Relaxed structures: Fm-3m VN(100) on P6/mmm LaZn5(10-10)

8 cells of VN(100) on 3 of LaZn5(10-10), with [001] along [0001]; the film is strained by +2.0% and −1.0% in the plane and +0.0% along its normal. The learned potential PET-MAD placed the film on the substrate, for up to three pairs of terminations. DFT then relaxed up to 6 Å on each side of the interface, with the rest of the substrate held and the rest of the film rigid, and the same atoms of each slab alone.

The interface (9 La, 48 N, 48 V and 45 Zn atoms), relaxed in r2SCAN+rVV10:
150
Lattice="4.1829 0 0 0 16.2294 0 0 0 38.4" pbc="T T F"
Zn 4.174 5.402 6.706
Zn 4.174 10.812 6.706
Zn 4.174 16.221 6.706
Zn 2.084 1.282 7.474
Zn 2.086 4.118 7.479
Zn 2.084 6.692 7.474
Zn 2.086 9.528 7.479
Zn 2.084 12.102 7.474
Zn 2.086 14.937 7.479
Zn 4.177 2.699 7.809
Zn 4.177 8.109 7.809
Zn 4.177 13.518 7.809
La 0.002 -0.002 9.688
Zn 2.09 2.702 9.652
La 0.002 5.408 9.688
Zn 2.09 8.112 9.652
La 0.002 10.818 9.688
Zn 2.09 13.522 9.652
Zn 4.182 2.702 11.221
Zn 4.182 8.112 11.221
Zn 4.182 13.522 11.221
Zn 2.091 1.353 11.963
Zn 2.091 4.057 11.963
Zn 2.091 6.762 11.963
Zn 2.091 9.467 11.963
Zn 2.091 12.172 11.963
Zn 2.091 14.877 11.963
Zn 0 0 12.744
Zn 0 5.41 12.744
Zn 0 10.82 12.744
Zn 2.091 0 14.303
La 4.157 2.695 14.325
Zn 2.075 5.412 14.302
La 0.001 8.115 14.304
Zn 2.109 10.818 14.302
La 0.025 13.537 14.325
Zn 4.181 0.001 15.886
Zn 4.155 5.405 15.868
Zn 0.03 10.823 15.866
Zn 2.066 1.332 16.649
Zn 2.07 6.736 16.639
Zn 2.118 9.49 16.646
Zn 2.113 14.892 16.648
Zn 2.042 4.073 16.664
Zn 2.142 12.153 16.665
Zn 4.136 2.727 17.431
Zn 0.003 8.109 17.382
Zn 0.046 13.489 17.432
Zn 2.011 2.689 18.943
Zn 2.096 8.11 18.898
Zn 2.168 13.536 18.946
La 4.015 5.457 19.042
La 0.169 10.762 19.038
La 4.173 16.222 19.048
N 3.22 0.899 21.338
N 0.979 6.959 21.333
N 3.193 9.191 21.345
N 0.934 15.244 21.345
N 1.051 3.038 21.39
N 3.218 5.049 21.376
N 0.957 11.095 21.378
N 3.115 13.1 21.377
V 1.235 1.097 21.611
V 3.071 2.938 21.572
V 3.004 7.211 21.577
V 1.175 8.945 21.564
V 1.097 13.209 21.584
V 2.927 15.037 21.59
V 1.265 4.969 21.654
V 2.917 11.174 21.665
V 3.021 0.918 23.375
V 3.013 5.019 23.421
V 1.091 7.004 23.413
V 3.046 9.143 23.444
V 1.137 11.076 23.429
V 1.105 15.206 23.409
N 0.962 0.99 23.546
V 1.124 3.035 23.523
N 3.185 2.977 23.51
N 3.169 7.069 23.521
N 0.99 9.057 23.498
N 0.958 13.147 23.523
V 3.019 13.152 23.499
N 3.162 15.161 23.522
N 0.955 5.023 23.565
N 3.199 11.135 23.576
N 2.987 0.957 25.514
N 3.111 4.996 25.54
N 1.179 7.09 25.523
N 1.144 11.066 25.531
N 0.987 15.171 25.547
V 0.825 1.025 25.633
V 3.236 2.895 25.6
N 1.082 3.049 25.567
V 0.965 5.149 25.643
V 3.34 7.032 25.625
V 1.037 9.05 25.588
N 3.167 9.107 25.552
V 0.856 13.04 25.606
N 3.012 13.204 25.554
V 3.13 15.24 25.617
V 3.312 11.231 25.652
N 1.017 0.978 27.586
V 3.108 0.978 27.586
V 1.017 3.006 27.586
N 3.108 3.006 27.586
N 1.017 5.035 27.586
V 3.108 5.035 27.586
V 1.017 7.064 27.586
N 3.108 7.064 27.586
N 1.017 9.092 27.586
V 3.108 9.092 27.586
V 1.017 11.121 27.586
N 3.108 11.121 27.586
N 1.017 13.149 27.586
V 3.108 13.149 27.586
V 1.017 15.178 27.586
N 3.108 15.178 27.586
N 3.121 0.973 29.617
N 1.029 3.002 29.617
N 3.121 5.03 29.617
N 1.029 7.059 29.617
N 3.121 9.088 29.617
N 1.029 11.116 29.617
N 3.121 13.145 29.617
N 1.029 15.174 29.617
V 1.031 0.972 29.721
V 3.122 3.001 29.721
V 1.031 5.029 29.721
V 3.122 7.058 29.721
V 1.031 9.087 29.721
V 3.122 11.116 29.721
V 1.031 13.144 29.721
V 3.122 15.173 29.721
V 3.104 0.978 31.522
V 1.012 3.007 31.522
V 3.104 5.035 31.522
V 1.012 7.064 31.522
V 3.104 9.093 31.522
V 1.012 11.121 31.522
V 3.104 13.15 31.522
V 1.012 15.179 31.522
N 1.018 0.978 31.766
N 3.109 3.006 31.766
N 1.018 5.035 31.766
N 3.109 7.064 31.766
N 1.018 9.092 31.766
N 3.109 11.121 31.766
N 1.018 13.15 31.766
N 3.109 15.178 31.766

The strained slab of Fm-3m VN(100) alone (48 N and 48 V atoms), relaxed in r2SCAN+rVV10:
96
Lattice="4.1829 0 0 0 16.2294 0 0 0 24" pbc="T T F"
N 3.099 0.933 6.828
N 0.962 2.974 6.762
N 3.089 5.011 6.846
N 1.047 7.017 6.832
N 3.182 9.087 6.769
N 1.054 11.088 6.828
N 3.152 13.093 6.786
N 1.039 15.158 6.822
V 1.042 1.01 7.049
V 3.128 11.077 7.044
V 2.974 2.962 7.071
V 1.067 4.932 7.055
V 3.08 7.122 7.06
V 1.179 9.038 7.069
V 1.135 13.14 7.073
V 3.07 15.071 7.056
V 2.919 9.027 8.849
V 3.11 0.999 8.913
V 1.224 2.991 8.851
V 3.057 4.918 8.929
V 1.093 7.118 8.924
V 1.011 11.06 8.912
V 2.923 13.196 8.873
V 1.166 15.047 8.909
N 1.037 0.927 8.951
N 3.268 2.962 8.976
N 1.003 5.03 8.957
N 3.149 6.994 8.962
N 0.88 9.084 8.973
N 3.088 11.098 8.951
N 0.889 13.069 8.974
N 3.202 15.194 8.955
N 2.957 0.962 10.972
V 3.125 2.924 11.038
N 0.996 2.982 10.961
N 2.995 4.95 10.982
N 1.138 7.08 10.978
N 3.138 9.046 10.962
V 1.01 9.108 11.046
N 1.177 11.066 10.972
V 0.944 13.015 11.043
N 3.09 13.152 10.961
N 1.059 15.104 10.973
V 3.214 15.242 11.046
V 0.799 0.901 11.057
V 0.832 5.103 11.052
V 3.303 6.926 11.054
V 3.338 11.121 11.066
N 1.013 0.943 13.013
V 3.104 0.943 13.013
V 1.013 2.972 13.013
N 3.104 2.972 13.013
N 1.013 5.001 13.013
V 3.104 5.001 13.013
V 1.013 7.029 13.013
N 3.104 7.029 13.013
N 1.013 9.058 13.013
V 3.104 9.058 13.013
V 1.013 11.087 13.013
N 3.104 11.087 13.013
N 1.013 13.115 13.013
V 3.104 13.115 13.013
V 1.013 15.144 13.013
N 3.104 15.144 13.013
N 3.117 0.939 15.044
N 1.025 2.967 15.044
N 3.117 4.996 15.044
N 1.025 7.025 15.044
N 3.117 9.053 15.044
N 1.025 11.082 15.044
N 3.117 13.111 15.044
N 1.025 15.139 15.044
V 1.027 0.938 15.147
V 3.118 2.967 15.147
V 1.027 4.995 15.147
V 3.118 7.024 15.147
V 1.027 9.053 15.147
V 3.118 11.081 15.147
V 1.027 13.11 15.147
V 3.118 15.139 15.147
V 3.099 0.944 16.949
V 1.008 2.973 16.949
V 3.099 5.001 16.949
V 1.008 7.03 16.949
V 3.099 9.059 16.949
V 1.008 11.087 16.949
V 3.099 13.116 16.949
V 1.008 15.145 16.949
N 1.014 0.943 17.192
N 3.105 2.972 17.192
N 1.014 5.001 17.192
N 3.105 7.029 17.192
N 1.014 9.058 17.192
N 3.105 11.087 17.192
N 1.014 13.116 17.192
N 3.105 15.144 17.192

The interface (9 La, 48 N, 48 V and 45 Zn atoms), relaxed in r2SCAN+rVV10:
150
Lattice="4.1829 0 0 0 16.2294 0 0 0 38.4" pbc="T T F"
Zn 2.087 1.277 6.81
Zn 2.086 4.127 6.814
Zn 2.087 6.687 6.81
Zn 2.086 9.537 6.814
Zn 2.087 12.097 6.81
Zn 2.086 14.946 6.814
Zn 4.177 2.7 7.163
Zn 4.177 8.11 7.163
Zn 4.177 13.519 7.163
La 0 5.407 8.823
La 0 10.817 8.823
La 0 16.227 8.823
Zn 2.089 2.702 8.985
Zn 2.089 8.112 8.985
Zn 2.089 13.522 8.985
Zn 4.181 2.702 10.451
Zn 4.181 8.111 10.451
Zn 4.181 13.521 10.451
Zn 2.09 1.341 11.225
Zn 2.091 4.071 11.218
Zn 2.09 6.751 11.225
Zn 2.091 9.48 11.218
Zn 2.09 12.161 11.225
Zn 2.091 14.89 11.218
Zn 0 0 11.965
Zn 0 5.41 11.965
Zn 0 10.82 11.965
Zn 2.091 0 13.526
La 0 2.705 13.526
Zn 2.091 5.41 13.526
La 0 8.115 13.526
Zn 2.091 10.82 13.526
La 0 13.524 13.526
Zn 4.182 5.473 15.174
Zn 4.181 16.164 15.18
Zn 2.09 1.194 15.746
Zn 2.092 4.226 15.746
Zn 2.084 9.407 15.685
Zn 2.083 12.246 15.677
Zn 4.172 10.828 15.811
Zn 2.086 6.822 16.07
Zn 2.087 14.826 16.083
Zn 0.024 2.727 16.433
Zn 4.176 8.383 16.884
Zn 4.175 13.281 16.892
Zn 2.132 2.705 17.6
Zn 2.079 7.633 18.46
Zn 2.077 14.062 18.5
La 4.165 0.41 18.619
La 4.158 5.046 18.611
La 1.999 10.856 18.696
Zn 4.151 8.615 19.425
Zn 4.149 13.077 19.451
Zn 1.912 2.748 19.776
N 4.097 0.71 21.284
N 4.069 4.766 21.281
N 1.875 6.758 21.31
N 1.99 10.855 21.25
N 1.893 14.954 21.336
N 4.09 8.787 21.412
V 2.048 8.653 21.474
V 4.003 10.871 21.483
N 4.105 12.925 21.46
V 2.072 13.042 21.481
V 2.078 0.611 21.587
V 3.981 2.737 21.58
V 2.043 4.883 21.583
V 3.885 6.75 21.594
V 3.907 14.954 21.599
N 1.96 2.743 21.652
V 2.123 10.868 23.287
V 3.996 0.74 23.422
V 4.012 4.743 23.43
V 2.071 6.842 23.403
N 1.943 8.871 23.446
V 3.982 8.876 23.429
V 2.058 14.87 23.435
N 1.935 0.681 23.516
N 4.143 2.746 23.514
N 1.949 4.785 23.517
N 4.128 6.802 23.5
N 4.167 10.86 23.463
N 1.935 12.857 23.458
V 3.968 12.851 23.503
N 4.123 14.919 23.507
V 2.111 2.689 23.618
N 4.127 0.67 25.504
V 3.881 2.667 25.542
N 3.95 4.733 25.503
N 2.052 6.875 25.486
N 4.03 8.792 25.5
N 2.097 10.886 25.464
N 0.004 12.837 25.518
V 2.154 12.909 25.532
N 1.952 14.938 25.511
V 2.104 0.797 25.574
N 1.857 2.815 25.57
V 1.775 4.923 25.595
V 0.028 6.73 25.586
V 1.883 8.915 25.569
V 0.079 10.78 25.585
V 3.974 14.835 25.559
N 1.965 0.714 27.54
V 4.056 0.714 27.54
V 1.965 2.742 27.54
N 4.056 2.742 27.54
N 1.965 4.771 27.54
V 4.056 4.771 27.54
V 1.965 6.8 27.54
N 4.056 6.8 27.54
N 1.965 8.828 27.54
V 4.056 8.828 27.54
V 1.965 10.857 27.54
N 4.056 10.857 27.54
N 1.965 12.886 27.54
V 4.056 12.886 27.54
V 1.965 14.914 27.54
N 4.056 14.914 27.54
N 4.069 0.709 29.571
N 1.978 2.738 29.571
N 4.069 4.766 29.571
N 1.978 6.795 29.571
N 4.069 8.824 29.571
N 1.978 10.852 29.571
N 4.069 12.881 29.571
N 1.978 14.91 29.571
V 1.979 0.708 29.674
V 4.071 2.737 29.674
V 1.979 4.766 29.674
V 4.071 6.794 29.674
V 1.979 8.823 29.674
V 4.071 10.851 29.674
V 1.979 12.88 29.674
V 4.071 14.909 29.674
V 4.052 0.714 31.476
V 1.96 2.743 31.476
V 4.052 4.771 31.476
V 1.96 6.8 31.476
V 4.052 8.829 31.476
V 1.96 10.857 31.476
V 4.052 12.886 31.476
V 1.96 14.915 31.476
N 1.966 0.714 31.72
N 4.057 2.742 31.72
N 1.966 4.771 31.72
N 4.057 6.8 31.72
N 1.966 8.828 31.72
N 4.057 10.857 31.72
N 1.966 12.886 31.72
N 4.057 14.915 31.72

The interface (9 La, 48 N, 48 V and 45 Zn atoms), relaxed in r2SCAN+rVV10:
150
Lattice="4.1829 0 0 0 16.2294 0 0 0 38.4" pbc="T T F"
La 4.181 2.705 6.978
La 4.181 8.115 6.978
La 4.181 13.525 6.978
Zn 2.088 0.001 7.067
Zn 2.088 5.41 7.067
Zn 2.088 10.82 7.067
Zn 4.179 0.002 8.516
Zn 4.179 5.412 8.516
Zn 4.179 10.821 8.516
Zn 2.088 1.387 9.289
Zn 2.088 4.02 9.286
Zn 2.088 6.797 9.289
Zn 2.088 9.43 9.286
Zn 2.088 12.207 9.289
Zn 2.088 14.84 9.286
Zn 4.18 2.704 10.075
Zn 4.18 8.114 10.075
Zn 4.18 13.523 10.075
La 0.002 0 11.605
Zn 2.089 2.702 11.612
La 0.002 5.41 11.605
Zn 2.089 8.112 11.612
La 0.002 10.82 11.605
Zn 2.089 13.521 11.612
Zn 0 2.705 13.131
Zn 0 8.115 13.131
Zn 0 13.524 13.131
Zn 2.091 1.353 13.912
Zn 2.091 4.057 13.912
Zn 2.091 6.762 13.912
Zn 2.091 9.467 13.912
Zn 2.091 12.172 13.912
Zn 2.091 14.877 13.912
Zn 4.18 5.478 14.697
Zn 0.002 10.816 14.669
Zn 4.18 16.167 14.697
Zn 2.083 0.037 16.179
La 0.007 2.702 16.157
Zn 2.083 5.375 16.18
La 4.18 8.254 16.331
La 0 13.386 16.325
Zn 2.096 10.823 16.393
Zn 4.165 0.094 17.824
Zn 4.167 5.322 17.845
Zn 2.089 14.909 18.241
Zn 2.086 6.726 18.264
Zn 2.073 3.973 18.447
Zn 0.013 10.825 18.591
Zn 2.064 1.329 18.696
Zn 2.11 12.327 18.728
Zn 2.107 9.304 18.793
Zn 4.159 2.751 19.152
Zn 0.006 7.434 19.268
Zn 0.011 14.232 19.263
N 1.911 0.809 21.017
N 1.884 4.774 21.076
N 4.067 2.771 21.15
N 4.081 6.866 21.18
N 2.001 8.848 21.181
N 0 10.888 21.165
N 2.002 12.919 21.236
N 4.098 14.893 21.165
V 3.896 0.672 21.342
V 2.017 2.829 21.294
V 2.043 6.691 21.309
V 2.161 10.88 21.321
V 2.057 15.081 21.296
V 3.881 4.834 21.354
V 3.997 9.019 21.369
V 3.988 12.748 21.395
V 2.181 0.713 23.087
V 2.183 4.817 23.14
N 2.014 2.771 23.238
V 4.072 2.796 23.225
V 4.027 6.765 23.214
V 2.091 8.891 23.25
V 3.965 10.851 23.23
V 4.029 15.005 23.215
N 0.036 0.78 23.267
N 0.044 4.782 23.273
N 1.964 6.844 23.267
N 4.141 8.821 23.291
N 1.917 10.891 23.291
V 2.08 12.882 23.299
N 4.12 12.929 23.303
N 1.968 14.936 23.256
N 2.092 0.781 25.232
V 0.058 0.709 25.346
V 1.881 2.739 25.349
N 4.045 2.771 25.29
N 2.019 4.809 25.265
V 4.149 4.81 25.334
N 3.968 6.796 25.281
V 1.812 6.887 25.343
N 2.076 8.903 25.308
N 4.168 10.832 25.285
V 2.155 11.018 25.317
V 3.907 12.829 25.342
N 1.882 13.005 25.321
N 4.003 14.928 25.287
V 1.84 15.072 25.349
V 0.059 8.744 25.362
V 2.008 0.758 27.318
N 4.099 0.758 27.318
N 2.008 2.786 27.318
V 4.099 2.786 27.318
V 2.008 4.815 27.318
N 4.099 4.815 27.318
N 2.008 6.844 27.318
V 4.099 6.844 27.318
V 2.008 8.872 27.318
N 4.099 8.872 27.318
N 2.008 10.901 27.318
V 4.099 10.901 27.318
V 2.008 12.93 27.318
N 4.099 12.93 27.318
N 2.008 14.958 27.318
V 4.099 14.958 27.318
N 2.02 0.753 29.35
N 4.112 2.782 29.35
N 2.02 4.81 29.35
N 4.112 6.839 29.35
N 2.02 8.868 29.35
N 4.112 10.896 29.35
N 2.02 12.925 29.35
N 4.112 14.954 29.35
V 4.113 0.752 29.453
V 2.022 2.781 29.453
V 4.113 4.81 29.453
V 2.022 6.838 29.453
V 4.113 8.867 29.453
V 2.022 10.896 29.453
V 4.113 12.924 29.453
V 2.022 14.953 29.453
V 2.003 0.758 31.255
V 4.095 2.787 31.255
V 2.003 4.816 31.255
V 4.095 6.844 31.255
V 2.003 8.873 31.255
V 4.095 10.902 31.255
V 2.003 12.93 31.255
V 4.095 14.959 31.255
N 4.1 0.758 31.498
N 2.009 2.787 31.498
N 4.1 4.815 31.498
N 2.009 6.844 31.498
N 4.1 8.873 31.498
N 2.009 10.901 31.498
N 4.1 12.93 31.498
N 2.009 14.959 31.498
